Relaxed surfaces of Gd4TiO4Se4 (C2/m)

Miller indices refer to the conventional cell with roughly a = 15.8 Å, b = 3.8 Å, c = 9.7 Å, beta = 117.6°. A slab's termination, or an adsorbate's site, needn't be the most stable one. Unless it was free, the lattice is the bulk crystal's, which may come from another functional.

A (11-1) slab (24 Gd, 24 O, 24 Se and 6 Ti atoms), relaxed in r2SCAN:
78
Lattice="8.1602 0 0 2.3947 17.9311 0 0 0 25.7693" pbc="T T F"
Se 1.271 4.51 7.773
Se 6.548 13.475 7.773
Se 6.666 8.183 8.052
Se 3.783 17.149 8.052
O 6.678 2.728 8.395
O 3.795 11.694 8.395
Gd 0.57 1.961 8.7
Gd 5.848 10.926 8.7
Gd 6.628 4.836 8.936
O 4.547 6.065 8.944
Gd 3.745 13.802 8.936
O 9.824 15.031 8.944
Ti 4.905 7.703 9.61
Ti 10.183 16.669 9.61
Gd 5.379 1.665 9.842
Gd 2.497 10.63 9.842
O 7.461 0.623 10.029
Gd 2.985 4.818 9.998
O 4.578 9.588 10.029
Gd 8.262 13.783 9.998
O 5.063 3.856 10.283
O 2.18 12.821 10.283
Se 2.305 7.598 10.728
Se 7.583 16.564 10.728
Se 2.603 1.753 10.915
Se 7.881 10.718 10.915
Se 8.249 3.975 11.252
Se 5.366 12.94 11.252
Se 5.969 7.093 11.74
Se 3.086 16.058 11.74
O 5.869 1.823 11.975
O 2.986 10.788 11.975
Gd 7.943 1.017 12.253
O 3.409 5.038 12.275
Gd 5.061 9.983 12.253
O 8.687 14.003 12.275
Gd 5.566 4.028 12.501
Gd 2.683 12.994 12.501
Ti 3.544 6.83 12.885
Ti 8.821 15.796 12.885
Gd 4.404 0.666 13.268
Gd 1.522 9.632 13.268
Gd 2.027 3.677 13.517
O 3.678 8.622 13.494
Gd 7.304 12.643 13.517
O 8.955 17.588 13.494
O 4.101 2.872 13.795
O 9.378 11.837 13.795
Se 1.119 6.567 14.03
Se 6.396 15.533 14.03
Se 1.721 0.72 14.518
Se 6.999 9.685 14.518
Se 7.367 2.942 14.855
Se 4.484 11.907 14.855
Se 4.782 6.062 15.041
Se 10.059 15.027 15.041
O 4.907 0.839 15.486
O 2.025 9.804 15.486
O 2.509 4.072 15.74
O 7.786 13.037 15.74
Gd 4.103 8.842 15.771
Gd 9.38 17.808 15.771
Gd 4.591 3.03 15.928
Gd 1.708 11.995 15.928
Ti 2.182 5.957 16.159
Ti 7.46 14.922 16.159
O 2.54 7.595 16.825
Gd 8.62 8.824 16.833
O 7.818 16.56 16.825
Gd 5.737 17.789 16.833
Gd 1.24 2.734 17.07
Gd 6.517 11.699 17.07
O 3.292 1.966 17.374
O 8.57 10.932 17.374
Se 8.582 5.477 17.718
Se 5.699 14.442 17.718
Se 0.539 0.185 17.996
Se 5.816 9.15 17.996

A (31-2) slab (16 Gd, 16 O, 16 Se and 4 Ti atoms), relaxed in r2SCAN:
52
Lattice="9.4176 0 0 1.7467 9.583 0 0 0 25.516" pbc="T T F"
O 5.505 0.952 7.808
Se 9.741 2.353 7.784
O 3.502 9.122 7.869
Se 4.165 3.995 8.367
Gd 4.346 7.058 8.405
Gd 3.433 1.176 8.538
Gd 6.888 2.472 8.636
Se 7.116 5.705 8.616
Gd 7.93 8.537 8.602
Ti 0.28 0.169 8.758
Se 1.373 7.083 9.002
O 5.76 8.639 9.167
O 7.814 0.433 9.305
O 4.181 6.807 10.566
O 7.976 8.242 10.77
Se 1.247 0.306 11.023
Se 4.884 1.639 11.103
Gd 5.102 4.712 11.061
Gd 8.6 6.121 11.267
Ti 2.453 7.153 11.355
Gd 5.788 8.358 11.444
Se 7.808 3.232 11.478
Gd 7.65 0.186 11.587
Se 2.088 4.676 11.811
O 6.457 6.282 12.002
O 10.274 7.7 12.158
O 4.891 4.413 13.358
O 8.708 5.831 13.514
Se 3.659 7.437 13.705
Gd 5.769 2.343 13.929
Se 7.357 8.88 14.039
Gd 9.377 3.755 14.072
Ti 3.295 4.959 14.161
Gd 6.565 5.992 14.249
Se 8.534 0.891 14.413
Se 2.754 2.224 14.493
Gd 10.063 7.4 14.455
O 7.19 3.871 14.747
O 1.567 5.306 14.95
O 5.604 2.096 16.212
O 9.405 3.474 16.349
Se 4.375 5.03 16.514
Ti 3.721 2.36 16.758
Gd 6.531 0.058 16.88
Gd 7.236 3.576 16.914
Se 8.049 6.408 16.901
Gd 0.568 1.354 16.978
Gd 1.401 5.055 17.111
Se 1.583 8.117 17.149
O 2.246 2.991 17.647
Se 3.678 0.176 17.732
O 7.914 1.577 17.708

A (51-1) slab (40 Gd, 40 O, 40 Se and 10 Ti atoms), relaxed in r2SCAN:
130
Lattice="12.3077 0 0 -0.7114 17.2759 0 0 0 26.4317" pbc="T T F"
Gd 4.355 2.02 8.16
Se 9.422 4.478 8.177
Gd -0.172 5.204 8.196
Se 4.714 7.604 8.23
Gd 10.153 10.658 8.16
Se 2.913 13.116 8.177
Gd 5.626 13.842 8.196
Se 10.512 16.242 8.23
Se 1.303 2.469 8.335
Se 7.101 11.107 8.335
O 6.371 2.636 8.401
O 4.23 4.125 8.374
O 1.881 5.918 8.368
O -0.139 11.274 8.401
O 10.028 12.763 8.374
O 7.679 14.556 8.368
Se 11.853 7.993 8.45
Se 5.344 16.631 8.45
O 8.797 0.897 8.563
O 2.288 9.535 8.563
Gd 6.3 4.775 8.836
Ti 2.094 7.737 8.753
Gd -0.21 13.413 8.835
Ti 7.892 16.375 8.753
Gd 10.712 1.839 9.085
Gd 4.203 10.477 9.085
Gd 2.892 4.715 9.983
Gd 8.69 13.353 9.983
Gd 7.3 1.725 10.178
Gd 0.79 10.363 10.178
Se 7.671 7.385 10.568
Se 1.162 16.023 10.568
O 7.106 3.948 10.736
O 4.926 5.573 10.675
Ti 5.135 7.467 10.729
O 0.597 12.585 10.735
O 10.724 14.211 10.675
Ti 10.933 16.105 10.729
O 9.401 2.377 10.8
Se -0.104 4.392 10.833
O 2.891 11.014 10.8
Se 5.694 13.03 10.833
O 11.633 0.736 10.891
Se 4.291 1.944 10.933
O 5.124 9.374 10.891
Se 10.089 10.582 10.933
Se 2.372 7.544 11.165
Se 8.17 16.182 11.165
Gd 9.206 4.583 11.277
Gd 2.697 13.221 11.277
Gd 1.328 1.656 11.529
Gd 7.126 10.293 11.529
Gd 5.729 4.411 12.473
Gd 11.527 13.049 12.473
Gd 10.171 1.406 12.666
Gd 3.661 10.044 12.666
Se 10.46 7.085 13.044
Se 3.95 15.723 13.044
Se 2.769 3.98 13.12
O 7.758 5.286 13.108
Se 8.567 12.618 13.12
O 1.248 13.924 13.108
O -0.05 2.09 13.237
O 9.971 3.637 13.195
Ti 7.86 7.182 13.216
O 5.749 10.728 13.237
O 3.462 12.275 13.195
Ti 1.35 15.82 13.216
O 2.164 0.441 13.324
Se 7.152 1.746 13.311
O 7.962 9.079 13.324
Se 0.643 10.384 13.311
Se 5.26 7.279 13.388
Se 11.058 15.917 13.388
Gd 12.058 4.32 13.766
Gd 5.549 12.958 13.765
Gd 4.193 1.315 13.959
Gd 9.991 9.953 13.959
Gd 8.594 4.071 14.903
Gd 2.084 12.709 14.903
Gd 0.715 1.143 15.155
Gd 6.514 9.781 15.155
Se 1.04 6.82 15.267
Se 6.838 15.458 15.267
Se 5.631 3.783 15.499
O 10.596 4.991 15.541
Se 11.429 12.421 15.499
O 4.087 13.628 15.541
Se 10.025 1.334 15.598
O 0.521 3.35 15.631
Se 3.516 9.972 15.598
O 6.319 11.988 15.631
O 2.815 1.779 15.696
Ti 10.585 6.897 15.703
O 8.614 10.417 15.696
Ti 4.075 15.535 15.703
O 4.996 0.153 15.757
O 10.794 8.791 15.757
Se 8.048 6.98 15.864
Se 1.539 15.618 15.864
Gd 2.622 4.002 16.254
Gd 8.42 12.64 16.254
Gd 7.029 1.011 16.449
Gd 0.52 9.649 16.448
Gd 11.517 3.887 17.347
Gd 5.007 12.525 17.347
Gd 3.622 0.952 17.596
Gd 9.42 9.59 17.596
Ti 1.319 6.627 17.678
Ti 7.117 15.265 17.678
O 1.124 4.829 17.868
O 6.923 13.467 17.868
O 3.551 3.091 18.031
Se 3.867 6.371 17.982
O 9.349 11.729 18.031
Se 9.665 15.009 17.982
O 5.692 1.601 18.058
Se 8.619 3.258 18.097
O 1.531 8.447 18.063
O 11.49 10.239 18.058
Se 2.11 11.896 18.097
O 7.329 17.085 18.063
Gd 10.094 0.523 18.236
Se 11.006 6.761 18.202
Gd 3.585 9.161 18.236
Se 4.496 15.399 18.202
Se 0.499 1.248 18.255
Gd 5.567 3.706 18.272
Se 6.297 9.886 18.255
Gd 11.365 12.344 18.272

A (201) slab (24 Gd, 24 O, 24 Se and 6 Ti atoms), relaxed in r2SCAN:
78
Lattice="7.5229 0 0 1.8807 15.1366 0 0 0 27.8047" pbc="T T F"
O 1.88 0.539 8.16
O 5.641 0.539 8.16
Se 3.761 3.306 8.243
Se 7.523 3.306 8.243
O 1.881 9.454 8.382
O 5.642 9.454 8.382
Gd 1.88 14.479 8.395
Gd 5.641 14.479 8.395
Gd 3.762 8.384 8.564
Gd 7.524 8.384 8.564
Se 3.761 12.385 8.738
Se 7.522 12.385 8.738
Ti 1.873 2.044 9.318
Ti 5.634 2.044 9.318
Se 1.881 6.55 9.872
Se 5.643 6.55 9.872
Gd 1.881 10.697 10.299
Gd 5.642 10.697 10.299
O 3.762 9.441 10.452
O 7.523 9.441 10.452
Se 3.767 0.588 10.807
Se 7.528 0.588 10.807
O 1.881 3.189 10.851
O 5.642 3.189 10.851
Gd 3.762 4.48 11.068
Gd 7.523 4.48 11.068
Gd 3.761 8.107 12.284
Gd 7.522 8.107 12.284
O 1.88 9.399 12.461
O 5.642 9.399 12.461
Se 3.762 12.058 12.711
Se 7.523 12.058 12.711
Gd 1.882 1.919 12.889
Gd 5.643 1.919 12.889
O 3.762 3.176 12.894
O 7.523 3.176 12.894
Se 1.88 5.953 13.214
Se 5.641 5.953 13.214
Ti 1.881 10.644 13.902
Ti 5.642 10.644 13.902
Se 3.762 0.197 14.591
Se 7.523 0.197 14.591
O 1.88 2.974 14.911
O 5.642 2.974 14.911
Gd 3.76 4.231 14.915
Gd 7.522 4.231 14.915
Se 3.761 9.23 15.093
Se 7.523 9.23 15.093
O 1.881 11.888 15.344
O 5.642 11.888 15.344
Gd 3.762 13.18 15.521
Gd 7.524 13.18 15.521
Gd 1.88 1.671 16.737
Gd 5.642 1.671 16.737
O 3.761 2.962 16.953
O 7.523 2.962 16.953
Se 1.875 5.562 16.997
Se 5.637 5.562 16.997
O 3.761 11.846 17.352
O 7.523 11.846 17.352
Gd 1.881 10.59 17.506
Gd 5.642 10.59 17.506
Se 1.88 14.737 17.932
Se 5.642 14.737 17.932
Ti 3.769 4.106 18.487
Ti 7.531 4.106 18.487
Se 3.762 8.902 19.066
Se 7.524 8.902 19.066
Gd 3.761 12.903 19.241
Gd 7.522 12.903 19.241
Gd 1.882 6.808 19.409
Gd 5.643 6.808 19.409
O 1.881 11.833 19.422
O 5.642 11.833 19.422
Se 1.881 2.845 19.562
Se 5.642 2.845 19.562
O 3.763 5.611 19.645
O 7.524 5.611 19.645

A (31-1) slab (32 Gd, 32 O, 32 Se and 8 Ti atoms), relaxed in r2SCAN:
104
Lattice="9.4176 0 0 -1.4173 17.7633 0 0 0 28.029" pbc="T T F"
O 7.664 0.81 7.786
O -0.256 16.96 7.949
Ti -0.029 0.425 8.288
Se 1.089 2.558 8.439
Se 5.221 11.411 8.389
Gd 2.281 12.175 8.801
Se 3.307 14.879 8.846
Gd 7.566 3.103 8.855
Se 8.595 5.895 8.899
O 4.024 0.371 8.97
O 7.999 9.076 9.085
Gd 4.659 17.464 9.088
Gd 0.568 8.318 9.297
O 0.866 10.566 9.515
Gd 1.076 16.732 9.693
Gd 8.03 11.181 9.841
O 6.146 1.786 9.891
Se 5.439 4.95 9.949
Se 0.146 13.752 9.897
Gd 3.938 2.349 9.975
Gd 6.473 7.84 10.092
Se 3.532 8.674 10.315
Se 7.509 17.533 10.595
Ti 4.743 10.84 10.678
O 3.096 11.891 10.751
O 8.437 2.988 10.859
O 2.321 1.12 11.116
O 6.379 9.965 11.07
Ti 0.748 2.147 11.183
Se 5.979 13.281 11.42
Se 1.874 4.366 11.467
Gd 2.971 14.047 11.727
Gd 8.336 5.079 11.801
O -0.662 11.193 11.947
Se 3.999 16.905 11.939
Se -0.017 8.001 11.974
Gd 1.548 10.602 11.961
Gd 6.838 1.708 12.105
O 4.638 2.367 12.1
O 1.583 12.616 12.88
Gd -0.584 13.309 12.869
O 6.913 3.779 12.976
Gd 4.741 4.456 12.963
Se 6.333 7.051 13.042
Se 0.926 15.889 12.969
Gd 3.236 1.026 13.224
Gd 7.284 9.964 13.162
Se 4.331 10.675 13.527
Se 0.273 1.755 13.587
Ti 5.489 12.891 13.824
O 3.898 13.914 13.799
O -0.185 5.042 13.899
O 7.19 12.039 14.124
O 3.107 3.167 14.223
Ti 1.516 4.19 14.199
Se 6.732 15.326 14.435
Se 2.674 6.406 14.496
Gd 3.769 16.056 14.799
Gd -0.279 7.117 14.861
Se 0.672 10.03 14.98
O 0.091 13.302 15.047
Se 6.078 1.192 15.053
O 5.421 4.465 15.143
Gd 2.263 12.625 15.06
Gd 7.588 3.772 15.154
O 2.366 14.714 15.923
Gd 0.166 15.373 15.917
Se 7.022 9.08 16.048
Se 3.006 0.176 16.084
O 7.667 5.888 16.076
Gd 5.457 6.479 16.062
Gd 8.087 12.001 16.221
Gd 4.034 3.034 16.295
Se 1.025 3.8 16.602
Se 5.131 12.715 16.555
Ti 6.256 14.934 16.84
O 4.684 15.961 16.906
O 0.626 7.115 16.952
O 7.985 14.093 17.164
O 3.908 5.19 17.272
Ti 2.262 6.241 17.345
Se 7.496 17.311 17.427
Se 3.473 8.407 17.708
Gd 0.532 9.241 17.931
Gd 3.066 14.732 18.048
Se 6.859 3.329 18.125
Se 1.565 12.131 18.073
O 0.858 15.295 18.131
Gd 8.392 5.899 18.182
Gd 5.929 0.349 18.33
O 6.139 6.514 18.508
Gd 6.436 8.763 18.726
O 8.423 8.005 18.938
Gd 0.928 17.38 18.935
Se 7.827 11.186 19.123
O 2.981 16.71 19.053
Se 3.697 2.202 19.177
Gd 4.724 4.906 19.222
Gd -0.562 13.978 19.168
Se 1.784 5.67 19.634
Se 5.915 14.523 19.584
Ti 7.034 16.656 19.735
O 7.261 0.121 20.074
O -0.66 16.271 20.237

A (31-4) slab (24 Gd, 24 O, 24 Se and 6 Ti atoms), relaxed in r2SCAN:
78
Lattice="9.7409 0 0 2.6687 12.9019 0 0 0 27.2355" pbc="T T F"
Se 11.078 12.224 7.231
O 9.906 6.402 7.722
Gd 1.911 7.811 7.882
Se 4.937 7.761 7.942
O 9.863 9.124 7.96
Gd 8.21 7.739 8.131
Ti 0.107 0.167 8.846
Se 2.554 0.216 8.844
Se 7.13 5.149 9.086
O 2.298 3.585 9.162
Gd 4.169 4.957 9.156
Gd 10.132 4.998 9.38
O 2.329 6.247 9.398
Gd 10.328 10.498 9.586
O 2.323 9.059 9.678
Gd 4.333 10.121 9.872
Se 7.309 9.961 10.111
O 2.53 11.774 10.076
Se 9.32 2.117 10.159
Ti 2.264 2.339 10.482
Se 4.757 2.565 10.928
Se 9.354 7.376 10.955
Gd 6.308 7.131 11.12
O 4.413 5.805 11.152
Gd 2.575 7.417 11.332
O 4.533 8.53 11.421
O 4.595 11.248 11.814
Gd 6.496 12.451 11.856
O 2.042 1.125 12.05
Se 9.513 12.296 12.117
Se 1.723 4.32 12.243
Gd 2.872 12.663 12.155
Ti 4.206 4.647 12.682
Se 6.933 4.842 12.997
Gd 8.561 9.483 13.072
Se 11.604 9.738 13.063
O 6.686 8.077 13.173
Gd 4.845 9.639 13.402
O 6.772 10.813 13.427
O 4.119 0.645 13.808
Gd 6.047 1.818 13.833
O 4.206 3.381 14.062
Se 9.029 1.719 14.173
Gd 2.331 1.976 14.163
Se 3.958 6.616 14.238
Ti 6.687 6.812 14.554
Se 9.168 7.137 14.992
Gd 10.688 11.697 15.08
Se 4.048 12.063 15.118
O 8.849 10.334 15.185
O 6.297 0.21 15.421
Gd 7.064 11.908 15.379
O 6.359 2.928 15.814
Gd 8.316 4.041 15.903
Gd 4.584 4.327 16.116
O 6.478 5.653 16.083
Se 1.537 4.082 16.28
Se 6.135 8.891 16.307
Ti 8.627 9.119 16.755
Se 3.583 1.498 17.123
Se 11.312 9.34 17.076
O 11.03 12.585 17.159
Gd 6.559 1.337 17.363
Gd 0.564 0.96 17.649
O 8.569 2.398 17.557
O 8.562 5.211 17.838
Gd 10.501 6.459 17.856
Se 3.763 6.309 18.149
Gd 6.722 6.499 18.08
O 8.593 7.872 18.074
Se 8.337 11.241 18.391
Ti 10.785 11.29 18.389
Gd 2.682 3.719 19.104
O 1.029 2.333 19.274
Se 5.955 3.696 19.294
Gd 8.982 3.646 19.353
O 10.727 5.055 19.513
Se 12.225 12.134 20.003
